Relaxed crystal structures

ScPO4·2H2O (P21/c), relaxed in r2SCAN:
{"group": "P2_1/c", "cell": {"a": 5.424, "b": 10.294, "c": 10.241, "beta": 119.6}, "sites": [["Sc", "4e", 0.1196, 0.1732, 0.2044], ["H", "4e", 0.0961, 0.0437, 0.7543], ["H", "4e", 0.36, 0.1615, 0.5246], ["H", "4e", 0.3603, 0.5452, 0.2903], ["H", "4e", 0.4124, 0.6894, 0.0227], ["P", "4e", 0.2694, 0.6458, 0.6793], ["O", "4e", 0.079, 0.6778, 0.7473], ["O", "4e", 0.1455, 0.7048, 0.5214], ["O", "4e", 0.1605, 0.5473, 0.2642], ["O", "4e", 0.2935, 0.4971, 0.6735], ["O", "4e", 0.4017, 0.1495, 0.443], ["O", "4e", 0.4342, 0.2045, 0.7188]]}

Sc3PO3 (P63/mmc), relaxed in r2SCAN:
{"group": "P6_3/mmc", "cell": {"a": 3.5, "c": 18.435}, "sites": [["P", "2a", 0, 0, 0], ["Sc", "4f", "1/3", "2/3", 0.0907], ["O", "4f", "2/3", "1/3", 0.1378], ["Sc", "2d", "2/3", "1/3", 0.25], ["O", "2c", "1/3", "2/3", 0.25]]}

Sc8O11 (P-1), relaxed in r2SCAN:
{"group": "P-1", "cell": {"a": 8.532, "b": 8.528, "c": 8.518, "alpha": 109.54, "beta": 109.36, "gamma": 109.72}, "sites": [["Sc", "1h", 0.5, 0.5, 0.5], ["Sc", "1d", 0.5, 0, 0], ["Sc", "1c", 0, 0.5, 0], ["Sc", "1b", 0, 0, 0.5], ["Sc", "2i", 0.2495, 0.2148, 0.9663], ["Sc", "2i", 0.9662, 0.2513, 0.2142], ["Sc", "2i", 0.2143, 0.9639, 0.2494], ["Sc", "2i", 0.7565, 0.2828, 0.5359], ["Sc", "2i", 0.5337, 0.7491, 0.28], ["Sc", "2i", 0.2862, 0.5359, 0.7476], ["O", "2i", 0.5452, 0.5306, 0.7684], ["O", "2i", 0.7679, 0.538, 0.5352], ["O", "2i", 0.7271, 0.9896, 0.9524], ["O", "2i", 0.9535, 0.7256, 0.9899], ["O", "2i", 0.99, 0.9534, 0.7271], ["O", "2i", 0.7736, 0.7263, 0.2606], ["O", "2i", 0.2602, 0.7748, 0.7271], ["O", "2i", 0.7265, 0.2629, 0.7709], ["O", "2i", 0.9609, 0.5084, 0.2345], ["O", "2i", 0.2398, 0.971, 0.5094], ["O", "2i", 0.5103, 0.2383, 0.9687]]}

Sc8O11 (P-1), relaxed in r2SCAN:
{"group": "P-1", "cell": {"a": 8.516, "b": 8.528, "c": 13.925, "alpha": 90.07, "beta": 90.05, "gamma": 109.51}, "sites": [["Sc", "1c", 0, 0.5, 0], ["Sc", "1f", 0.5, 0, 0.5], ["Sc", "1d", 0.5, 0, 0], ["Sc", "1g", 0, 0.5, 0.5], ["Sc", "2i", 0.2527, 0.2517, 0.2496], ["Sc", "2i", 0.2469, 0.2429, 0.7525], ["Sc", "2i", 0.395, 0.6147, 0.6387], ["Sc", "2i", 0.8945, 0.1103, 0.1428], ["Sc", "2i", 0.3387, 0.5905, 0.3748], ["Sc", "2i", 0.8381, 0.0889, 0.8749], ["Sc", "2i", 0.2665, 0.2316, 0.9822], ["Sc", "2i", 0.7701, 0.7331, 0.485], ["Sc", "2i", 0.3582, 0.6434, 0.1077], ["Sc", "2i", 0.8589, 0.144, 0.608], ["Sc", "2i", 0.6581, 0.4101, 0.1241], ["Sc", "2i", 0.1606, 0.9111, 0.6244], ["Sc", "2i", 0.9804, 0.518, 0.7676], ["Sc", "2i", 0.4824, 0.0172, 0.2677], ["O", "2i", 0.7679, 0.5406, 0.9939], ["O", "2i", 0.267, 0.0407, 0.4927], ["O", "2i", 0.125, 0.6557, 0.8841], ["O", "2i", 0.6239, 0.155, 0.3871], ["O", "2i", 0.1095, 0.6548, 0.1182], ["O", "2i", 0.609, 0.1556, 0.6192], ["O", "2i", 0.8494, 0.8393, 0.8863], ["O", "2i", 0.3544, 0.3465, 0.3853], ["O", "2i", 0.2442, 0.97, 0.9821], ["O", "2i", 0.7449, 0.4728, 0.4832], ["O", "2i", 0.9059, 0.8605, 0.1307], ["O", "2i", 0.2892, 0.0159, 0.7564], ["O", "2i", 0.7205, 0.4943, 0.7683], ["O", "2i", 0.2223, 0.9962, 0.2678], ["O", "2i", 0.4895, 0.751, 0.978], ["O", "2i", 0.9845, 0.2507, 0.4776], ["O", "2i", 0.0892, 0.5997, 0.3627], ["O", "2i", 0.5896, 0.1, 0.8638], ["O", "2i", 0.4059, 0.3735, 0.8626], ["O", "2i", 0.9042, 0.8711, 0.3638], ["O", "2i", 0.4966, 0.7369, 0.7721], ["O", "2i", 0.0029, 0.2372, 0.2732]]}

Sc2(HPO3)3 (P63/m), relaxed in r2SCAN:
{"group": "P6_3/m", "cell": {"a": 8.375, "c": 7.716}, "sites": [["Sc", "4f", "1/3", "2/3", 0.0459], ["P", "6h", 0.355, 0.313, 0.25], ["H", "6h", 0.1691, 0.1767, 0.25], ["O", "6h", 0.3607, 0.4997, 0.25], ["O", "12i", 0.4394, 0.2883, 0.0853]]}

Sc16O21 (P-1), relaxed in r2SCAN:
{"group": "P-1", "cell": {"a": 8.525, "b": 8.523, "c": 13.92, "alpha": 90.28, "beta": 90.03, "gamma": 109.49}, "sites": [["Sc", "1c", 0, 0.5, 0], ["Sc", "1f", 0.5, 0, 0.5], ["Sc", "1d", 0.5, 0, 0], ["Sc", "1g", 0, 0.5, 0.5], ["Sc", "2i", 0.252, 0.252, 0.2489], ["Sc", "2i", 0.2443, 0.2414, 0.7516], ["Sc", "2i", 0.4014, 0.6183, 0.6363], ["Sc", "2i", 0.8945, 0.1112, 0.1429], ["Sc", "2i", 0.3467, 0.5949, 0.3709], ["Sc", "2i", 0.8382, 0.0889, 0.8752], ["Sc", "2i", 0.2661, 0.2309, 0.9817], ["Sc", "2i", 0.7693, 0.7376, 0.4857], ["Sc", "2i", 0.3585, 0.6436, 0.107], ["Sc", "2i", 0.8588, 0.146, 0.6086], ["Sc", "2i", 0.6585, 0.4115, 0.1242], ["Sc", "2i", 0.1588, 0.9062, 0.6241], ["Sc", "2i", 0.9787, 0.5171, 0.7659], ["Sc", "2i", 0.4834, 0.0187, 0.267], ["O", "2i", 0.7682, 0.5408, 0.9945], ["O", "2i", 0.2658, 0.0356, 0.4927], ["O", "2i", 0.1247, 0.6539, 0.883], ["O", "2i", 0.623, 0.1579, 0.3881], ["O", "2i", 0.1102, 0.6552, 0.1184], ["O", "2i", 0.6049, 0.1532, 0.6215], ["O", "2i", 0.8502, 0.8397, 0.887], ["O", "2i", 0.3479, 0.345, 0.3847], ["O", "2i", 0.2446, 0.9694, 0.9817], ["O", "2i", 0.9062, 0.8615, 0.131], ["O", "2i", 0.2881, 0.0135, 0.7558], ["O", "2i", 0.72, 0.4956, 0.7705], ["O", "2i", 0.2228, 0.9961, 0.2675], ["O", "2i", 0.4898, 0.7505, 0.9773], ["O", "2i", 0.9909, 0.2545, 0.4788], ["O", "2i", 0.1002, 0.5987, 0.3658], ["O", "2i", 0.5889, 0.0993, 0.8642], ["O", "2i", 0.4048, 0.3713, 0.8622], ["O", "2i", 0.9058, 0.8756, 0.3641], ["O", "2i", 0.495, 0.7337, 0.7711], ["O", "2i", 0.0036, 0.2386, 0.2732]]}

Sc16O21 (P-1), no spin, relaxed in r2SCAN:
{"group": "P-1", "cell": {"a": 8.518, "b": 8.524, "c": 13.889, "alpha": 90.05, "beta": 90.2, "gamma": 109.22}, "sites": [["Sc", "1c", 0, 0.5, 0], ["Sc", "1f", 0.5, 0, 0.5], ["Sc", "1d", 0.5, 0, 0], ["Sc", "1g", 0, 0.5, 0.5], ["Sc", "2i", 0.2492, 0.2494, 0.2471], ["Sc", "2i", 0.2451, 0.2427, 0.7499], ["Sc", "2i", 0.3898, 0.6114, 0.6385], ["Sc", "2i", 0.8933, 0.1103, 0.1427], ["Sc", "2i", 0.3513, 0.5986, 0.3698], ["Sc", "2i", 0.8386, 0.0902, 0.8752], ["Sc", "2i", 0.2658, 0.2306, 0.9811], ["Sc", "2i", 0.7667, 0.7376, 0.4815], ["Sc", "2i", 0.3593, 0.6435, 0.1078], ["Sc", "2i", 0.8571, 0.1434, 0.6085], ["Sc", "2i", 0.6593, 0.4118, 0.1234], ["Sc", "2i", 0.1552, 0.9037, 0.6244], ["Sc", "2i", 0.9794, 0.5163, 0.7654], ["Sc", "2i", 0.485, 0.0227, 0.268], ["O", "2i", 0.767, 0.5407, 0.994], ["O", "2i", 0.2655, 0.0383, 0.4942], ["O", "2i", 0.1242, 0.6538, 0.8837], ["O", "2i", 0.6269, 0.1606, 0.3889], ["O", "2i", 0.1114, 0.6543, 0.1187], ["O", "2i", 0.6021, 0.1495, 0.6205], ["O", "2i", 0.8516, 0.8404, 0.888], ["O", "2i", 0.3933, 0.3643, 0.6351], ["O", "2i", 0.2454, 0.9694, 0.9819], ["O", "2i", 0.9063, 0.8617, 0.1308], ["O", "2i", 0.2878, 0.0124, 0.7553], ["O", "2i", 0.717, 0.4977, 0.7683], ["O", "2i", 0.2245, 0.9966, 0.2663], ["O", "2i", 0.4896, 0.7506, 0.977], ["O", "2i", 0.9927, 0.2541, 0.4796], ["O", "2i", 0.1017, 0.6022, 0.3658], ["O", "2i", 0.5879, 0.0998, 0.8633], ["O", "2i", 0.4043, 0.372, 0.8614], ["O", "2i", 0.9128, 0.8808, 0.3628], ["O", "2i", 0.4963, 0.7283, 0.7678], ["O", "2i", 0.0038, 0.2395, 0.2725]]}

Sc16O21 (P-1), relaxed in r2SCAN:
{"group": "P-1", "cell": {"a": 8.154, "b": 8.289, "c": 7.585, "alpha": 88.1, "beta": 90.1, "gamma": 119.64}, "sites": [["Sc", "2i", 0.5209, 0.9108, 0.3481], ["Sc", "2i", 0.0557, 0.8229, 0.667], ["Sc", "2i", 0.5856, 0.7336, -0.0166], ["Sc", "2i", 0.1088, 0.6279, 0.3537], ["Sc", "2i", 0.6177, 0.5337, 0.6605], ["Sc", "2i", 0.1547, 0.4417, -0.0126], ["Sc", "2i", 0.1664, 0.2191, 0.6668], ["Sc", "2i", 0.7256, 0.1413, -0.003], ["O", "2i", 0.7539, 0.9484, 0.166], ["O", "2i", 0.2865, 0.8569, 0.5071], ["O", "2i", 0.7962, 0.7284, 0.8347], ["O", "2i", 0.3399, 0.6697, 0.1628], ["O", "2i", 0.8675, 0.5902, 0.5114], ["O", "2i", 0.3897, 0.4715, 0.845], ["O", "2i", 0.9203, 0.3801, 0.155], ["O", "2i", 0.4227, 0.3017, 0.5319], ["O", "2i", 0.9681, 0.2303, 0.835], ["O", "2i", 0.4784, 0.0778, 0.1475], ["O", "1b", 0, 0, 0.5]]}
